Relaxed surfaces of WCr2O6 (P42/mnm)

Miller indices refer to the conventional cell with roughly a = 4.6 Å, c = 8.9 Å. A slab's termination, or an adsorbate's site, needn't be the most stable one. Unless it was free, the lattice is the bulk crystal's, which may come from another functional.

A (110) slab with OH added as an adsorbate (12 Cr, 1 H, 37 O and 6 W atoms, net moment 1 μB), relaxed in r2SCAN+U with the first 15 atoms held:
56
Lattice="6.4873 0 0 0 8.8923 0 0 0 25.1061" pbc="T T F"
O 6.482 0.002 6.105
O 3.24 2.973 6.813
O 3.235 5.925 6.813
W 6.481 0.002 7.817
W 3.238 4.449 7.835
O 1.258 4.448 7.91
O 5.217 4.449 7.91
O 1.279 1.458 8.012
O 5.194 1.458 8.009
O 1.282 7.44 8.008
O 5.196 7.44 8.011
Cr 3.238 1.598 8.207
Cr 6.481 2.968 8.156
Cr 6.481 5.929 8.156
Cr 3.238 7.3 8.207
O 3.238 0.001 9.332
O 3.238 3.092 9.332
O 3.238 5.807 9.331
O 6.483 3.041 10.037
O 6.479 5.875 10.04
O 6.481 8.881 9.984
W 3.238 0.005 11.29
O 1.985 1.428 11.289
O 4.489 1.428 11.289
Cr 6.482 1.411 11.27
Cr 3.239 2.999 11.294
O 1.912 4.451 11.308
O 4.564 4.451 11.308
W 6.482 4.481 11.343
Cr 3.238 5.897 11.293
O 1.986 7.47 11.302
O 4.491 7.47 11.302
Cr 6.481 7.493 11.306
O 6.481 0.017 12.609
O 6.484 3.005 12.554
O 6.479 5.848 12.623
O 3.237 5.794 13.247
O 3.238 0.013 13.261
O 3.239 3.075 13.262
Cr 3.238 1.595 14.4
Cr 6.482 2.975 14.431
Cr 3.237 7.291 14.352
O 1.277 7.425 14.49
O 5.197 7.429 14.495
O 1.278 1.452 14.596
O 5.196 1.452 14.6
O 1.265 4.44 14.639
O 5.212 4.442 14.635
W 6.481 0.005 14.695
W 3.237 4.448 14.747
Cr 6.481 5.934 14.66
O 3.243 2.976 15.779
O 3.235 5.931 15.757
O 6.483 5.977 16.43
O 6.485 8.732 16.422
H 6.473 6.905 16.758

A (110) slab with O added as an adsorbate (12 Cr, 37 O and 6 W atoms, net moment 2 μB), relaxed in r2SCAN+U with the first 15 atoms held:
55
Lattice="6.4873 0 0 0 8.8923 0 0 0 25.1061" pbc="T T F"
O 6.482 0.002 6.105
O 3.24 2.973 6.813
O 3.235 5.925 6.813
W 6.481 0.002 7.817
W 3.238 4.449 7.835
O 1.258 4.448 7.91
O 5.217 4.449 7.91
O 1.279 1.458 8.012
O 5.194 1.458 8.009
O 1.282 7.44 8.008
O 5.196 7.44 8.011
Cr 3.238 1.598 8.207
Cr 6.481 2.968 8.156
Cr 6.481 5.929 8.156
Cr 3.238 7.3 8.207
O 3.238 0.004 9.34
O 3.238 3.089 9.333
O 3.238 5.808 9.331
O 6.48 0.009 9.982
O 6.482 3.015 10.033
O 6.479 5.86 10.037
W 3.237 0.003 11.287
O 1.984 1.427 11.307
O 4.488 1.427 11.308
Cr 6.481 1.403 11.3
Cr 3.237 3.003 11.291
O 1.916 4.449 11.304
O 4.557 4.449 11.305
Cr 3.236 5.895 11.285
O 1.987 7.472 11.305
O 4.487 7.472 11.306
Cr 6.48 7.479 11.267
W 6.48 4.389 11.357
O 6.483 3.051 12.602
O 6.477 5.888 12.554
O 6.481 8.884 12.616
O 3.236 0.014 13.284
O 3.234 3.105 13.258
O 3.234 5.802 13.265
Cr 3.237 1.619 14.375
Cr 6.478 5.921 14.418
Cr 3.237 7.303 14.382
O 1.252 1.525 14.536
O 5.218 1.525 14.532
O 1.282 7.439 14.575
O 5.19 7.441 14.572
O 1.241 4.423 14.662
W 3.234 4.444 14.741
O 5.227 4.423 14.658
W 6.482 8.882 14.693
Cr 6.477 2.957 14.887
O 3.24 2.979 15.777
O 3.232 5.919 15.769
O 6.478 0.059 16.409
O 6.474 2.903 16.437

A (110) slab with O2H added as an adsorbate (12 Cr, 1 H, 38 O and 6 W atoms, net moment 1 μB), relaxed in r2SCAN+U with the first 15 atoms held:
57
Lattice="6.4873 0 0 0 8.8923 0 0 0 25.1061" pbc="T T F"
O 6.482 0.002 6.105
O 3.24 2.973 6.813
O 3.235 5.925 6.813
W 6.481 0.002 7.817
W 3.238 4.449 7.835
O 1.258 4.448 7.91
O 5.217 4.449 7.91
O 1.279 1.458 8.012
O 5.194 1.458 8.009
O 1.282 7.44 8.008
O 5.196 7.44 8.011
Cr 3.238 1.598 8.207
Cr 6.481 2.968 8.156
Cr 6.481 5.929 8.156
Cr 3.238 7.3 8.207
O 3.238 0.004 9.334
O 3.238 3.091 9.334
O 3.238 5.806 9.331
O 6.482 0.006 9.983
O 6.484 3.019 10.035
O 6.481 5.861 10.038
W 3.239 0.003 11.292
O 1.982 1.427 11.3
O 4.494 1.427 11.298
Cr 6.483 1.417 11.275
Cr 3.239 3.002 11.305
O 1.914 4.449 11.314
O 4.564 4.449 11.312
Cr 3.239 5.897 11.295
O 1.984 7.473 11.293
O 4.495 7.473 11.292
Cr 6.482 7.471 11.256
W 6.482 4.41 11.363
O 6.482 0.004 12.629
O 6.485 3.026 12.59
O 6.48 5.893 12.554
O 3.24 0.002 13.257
O 3.243 3.086 13.265
O 3.241 5.825 13.26
Cr 3.239 1.598 14.391
Cr 6.484 5.911 14.439
Cr 3.239 7.305 14.394
O 1.289 1.41 14.574
O 5.189 1.409 14.577
O 1.284 4.483 14.648
O 1.277 7.444 14.563
O 5.205 7.443 14.565
W 6.483 8.886 14.602
Cr 6.484 2.973 14.673
O 5.199 4.484 14.653
W 3.241 4.462 14.761
O 3.243 2.977 15.773
O 3.237 5.945 15.782
O 6.487 0.01 16.451
O 0 3.22 16.604
H 0.011 0.893 16.967
O 0.021 2.294 17.502

A (110) slab with O2H added as an adsorbate (12 Cr, 1 H, 38 O and 6 W atoms, net moment 1 μB), relaxed in r2SCAN+U with the first 15 atoms held:
57
Lattice="6.4873 0 0 0 8.8923 0 0 0 25.1061" pbc="T T F"
O 6.482 0.002 6.105
O 3.24 2.973 6.813
O 3.235 5.925 6.813
W 6.481 0.002 7.817
W 3.238 4.449 7.835
O 1.258 4.448 7.91
O 5.217 4.449 7.91
O 1.279 1.458 8.012
O 5.194 1.458 8.009
O 1.282 7.44 8.008
O 5.196 7.44 8.011
Cr 3.238 1.598 8.207
Cr 6.481 2.968 8.156
Cr 6.481 5.929 8.156
Cr 3.238 7.3 8.207
O 3.238 0.004 9.332
O 3.238 3.091 9.332
O 3.237 5.805 9.331
O 6.483 0.015 9.985
O 6.484 3.024 10.039
O 6.48 5.856 10.036
W 3.238 0.003 11.295
O 1.985 1.43 11.301
O 4.49 1.429 11.299
Cr 6.481 1.398 11.311
Cr 3.239 2.999 11.297
O 1.912 4.445 11.309
O 4.563 4.446 11.307
W 6.482 4.426 11.327
Cr 3.237 5.9 11.293
O 1.988 7.47 11.292
O 4.489 7.47 11.292
Cr 6.481 7.496 11.287
O 6.48 3.035 12.611
O 6.479 5.887 12.551
O 6.483 8.885 12.613
O 3.24 0.007 13.262
O 3.24 3.095 13.259
O 3.236 5.825 13.258
Cr 3.242 1.605 14.383
Cr 6.484 5.95 14.425
Cr 3.243 7.312 14.392
O 5.192 1.445 14.57
O 1.287 1.46 14.559
Cr 6.483 2.995 14.574
O 1.27 4.474 14.646
O 5.206 4.478 14.63
O 1.288 7.446 14.581
O 5.199 7.449 14.593
W 3.239 4.464 14.74
W 0.002 0.018 14.76
O 3.244 2.992 15.779
O 3.241 5.929 15.785
O 0.023 0.013 16.479
O 6.378 2.927 16.511
O 0.008 4.137 17.099
H 6.311 3.932 18.033

A (110) slab with O2H added as an adsorbate (12 Cr, 1 H, 38 O and 6 W atoms, net moment 1 μB), relaxed in r2SCAN+U with the first 15 atoms held:
57
Lattice="6.4873 0 0 0 8.8923 0 0 0 25.1061" pbc="T T F"
O 6.482 0.002 6.105
O 3.24 2.973 6.813
O 3.235 5.925 6.813
W 6.481 0.002 7.817
W 3.238 4.449 7.835
O 1.258 4.448 7.91
O 5.217 4.449 7.91
O 1.279 1.458 8.012
O 5.194 1.458 8.009
O 1.282 7.44 8.008
O 5.196 7.44 8.011
Cr 3.238 1.598 8.207
Cr 6.481 2.968 8.156
Cr 6.481 5.929 8.156
Cr 3.238 7.3 8.207
O 3.239 0.004 9.332
O 3.239 3.091 9.332
O 3.24 5.806 9.331
O 6.481 0.011 9.983
O 6.482 3.022 10.039
O 6.478 5.859 10.037
W 3.237 0.002 11.291
O 1.985 1.43 11.301
O 4.489 1.429 11.308
Cr 6.482 1.397 11.308
Cr 3.236 3.003 11.296
O 1.913 4.45 11.298
O 4.562 4.449 11.309
W 6.481 4.423 11.33
Cr 3.236 5.899 11.293
O 1.988 7.47 11.289
O 4.49 7.471 11.297
Cr 6.483 7.493 11.282
O 0.006 3.05 12.612
O 6.486 5.886 12.555
O 0 8.882 12.617
O 3.222 3.107 13.257
O 3.218 5.819 13.265
O 3.228 8.891 13.262
Cr 3.232 1.605 14.362
Cr 6.48 5.943 14.428
Cr 3.233 7.309 14.394
O 5.179 1.445 14.532
O 1.283 1.459 14.554
Cr 6.475 2.977 14.584
O 5.2 4.484 14.648
O 1.279 7.449 14.604
O 5.194 7.447 14.587
W 6.474 0.016 14.74
O 1.257 4.469 14.707
W 3.236 4.463 14.751
O 3.265 2.977 15.766
O 3.24 5.933 15.792
O 6.473 0.062 16.469
O 6.274 2.795 16.531
O 0.799 3.252 17.282
H 0.535 2.967 18.178

A (110) slab with O2H added as an adsorbate (12 Cr, 1 H, 38 O and 6 W atoms, net moment 1 μB), relaxed in r2SCAN+U with the first 15 atoms held:
57
Lattice="6.4873 0 0 0 8.8923 0 0 0 25.1061" pbc="T T F"
O 6.482 0.002 6.105
O 3.24 2.973 6.813
O 3.235 5.925 6.813
W 6.481 0.002 7.817
W 3.238 4.449 7.835
O 1.258 4.448 7.91
O 5.217 4.449 7.91
O 1.279 1.458 8.012
O 5.194 1.458 8.009
O 1.282 7.44 8.008
O 5.196 7.44 8.011
Cr 3.238 1.598 8.207
Cr 6.481 2.968 8.156
Cr 6.481 5.929 8.156
Cr 3.238 7.3 8.207
O 3.238 0.004 9.331
O 3.238 3.091 9.332
O 3.237 5.805 9.331
O 6.482 0.015 9.985
O 6.484 3.024 10.039
O 6.48 5.856 10.036
W 3.238 0.003 11.295
O 1.985 1.429 11.301
O 4.49 1.429 11.3
Cr 6.482 1.397 11.311
Cr 3.239 2.999 11.297
O 1.912 4.445 11.309
O 4.564 4.445 11.308
W 6.482 4.426 11.327
Cr 3.238 5.899 11.293
O 1.988 7.47 11.292
O 4.489 7.47 11.291
Cr 6.481 7.496 11.286
O 6.483 3.036 12.611
O 6.479 5.887 12.551
O 6.481 8.884 12.613
O 3.24 0.008 13.261
O 3.241 3.097 13.259
O 3.24 5.824 13.258
Cr 3.24 1.606 14.381
Cr 6.484 5.952 14.424
Cr 3.24 7.312 14.389
O 1.287 1.454 14.561
O 5.191 1.453 14.568
Cr 6.484 2.997 14.574
O 1.271 4.478 14.64
O 5.208 4.477 14.643
O 1.285 7.448 14.584
O 5.196 7.448 14.586
W 3.24 4.464 14.742
W 6.483 0.02 14.76
O 3.241 2.99 15.778
O 3.237 5.931 15.785
O 0 0.007 16.479
O 6.486 2.924 16.515
O 0.008 4.136 17.105
H 6.487 3.907 18.051

A (110) slab (12 Cr, 36 O and 6 W atoms), relaxed in r2SCAN+U with the first 15 atoms held:
54
Lattice="6.4873 0 0 0 8.8923 0 0 0 25.1061" pbc="T T F"
O 6.482 0.002 6.105
O 3.24 2.973 6.813
O 3.235 5.925 6.813
W 6.481 0.002 7.817
W 3.238 4.449 7.835
O 1.258 4.448 7.91
O 5.217 4.449 7.91
O 1.279 1.458 8.012
O 5.194 1.458 8.009
O 1.282 7.44 8.008
O 5.196 7.44 8.011
Cr 3.238 1.598 8.207
Cr 6.481 2.968 8.156
Cr 6.481 5.929 8.156
Cr 3.238 7.3 8.207
O 3.238 0.003 9.335
O 3.238 3.091 9.333
O 3.238 5.806 9.333
O 6.481 0.002 9.983
O 6.484 3.028 10.035
O 6.479 5.869 10.035
W 3.238 0.003 11.302
O 1.986 1.429 11.302
O 4.488 1.429 11.302
Cr 6.482 1.393 11.302
Cr 3.238 2.999 11.303
O 1.912 4.449 11.303
O 4.564 4.449 11.303
W 6.481 4.449 11.303
Cr 3.237 5.899 11.303
O 1.987 7.469 11.302
O 4.49 7.468 11.302
Cr 6.481 7.505 11.302
O 6.481 0.002 12.621
O 6.483 3.027 12.57
O 6.479 5.87 12.57
O 3.238 0.002 13.269
O 3.238 3.091 13.272
O 3.238 5.807 13.272
Cr 3.238 1.596 14.398
Cr 6.481 2.968 14.449
Cr 6.482 5.93 14.45
Cr 3.238 7.301 14.398
O 1.28 1.458 14.593
O 5.194 1.457 14.596
O 1.282 7.44 14.598
O 5.196 7.44 14.595
O 1.258 4.449 14.696
O 5.217 4.449 14.696
W 6.482 0.003 14.788
W 3.238 4.449 14.77
O 3.24 2.972 15.791
O 3.235 5.925 15.792
O 6.482 0.004 16.5

A (110) slab with OH added as an adsorbate (12 Cr, 1 H, 37 O and 6 W atoms, net moment 1 μB), relaxed in r2SCAN+U with the first 15 atoms held:
56
Lattice="6.4873 0 0 0 8.8923 0 0 0 25.1061" pbc="T T F"
O 6.482 0.002 6.105
O 3.24 2.973 6.813
O 3.235 5.925 6.813
W 6.481 0.002 7.817
W 3.238 4.449 7.835
O 1.258 4.448 7.91
O 5.217 4.449 7.91
O 1.279 1.458 8.012
O 5.194 1.458 8.009
O 1.282 7.44 8.008
O 5.196 7.44 8.011
Cr 3.238 1.598 8.207
Cr 6.481 2.968 8.156
Cr 6.481 5.929 8.156
Cr 3.238 7.3 8.207
O 3.238 0.003 9.31
O 3.236 3.099 9.339
O 3.234 5.817 9.356
O 0.002 3.037 10.028
O 6.484 5.86 10.025
O -0.001 8.891 9.97
W 3.244 0.012 11.3
O 1.988 1.43 11.286
O 4.494 1.434 11.272
Cr 6.485 1.39 11.284
Cr 3.242 3.002 11.325
O 1.92 4.464 11.335
O 4.558 4.464 11.317
W 6.484 4.451 11.299
Cr 3.243 5.92 11.332
O 1.994 7.462 11.269
O 4.492 7.459 11.257
Cr 6.485 7.5 11.284
O 6.473 3.015 12.54
O 6.469 5.872 12.555
O 6.476 8.885 12.599
O 3.252 5.918 13.23
O 3.261 8.875 13.211
O 3.258 3.048 13.313
Cr 6.483 2.943 14.41
Cr 0.002 5.911 14.431
Cr 3.235 1.444 14.537
O 1.259 1.451 14.536
Cr 3.242 7.338 14.465
O 1.28 7.396 14.502
O 5.228 1.434 14.62
O 1.273 4.425 14.63
O 5.219 7.412 14.573
O 5.205 4.431 14.656
W 3.242 4.326 14.783
W 0.003 8.878 14.774
O 3.221 5.864 15.731
O 3.237 8.8 15.769
O 3.224 2.948 15.892
O 0.161 8.822 16.482
H 2.593 8.769 16.486
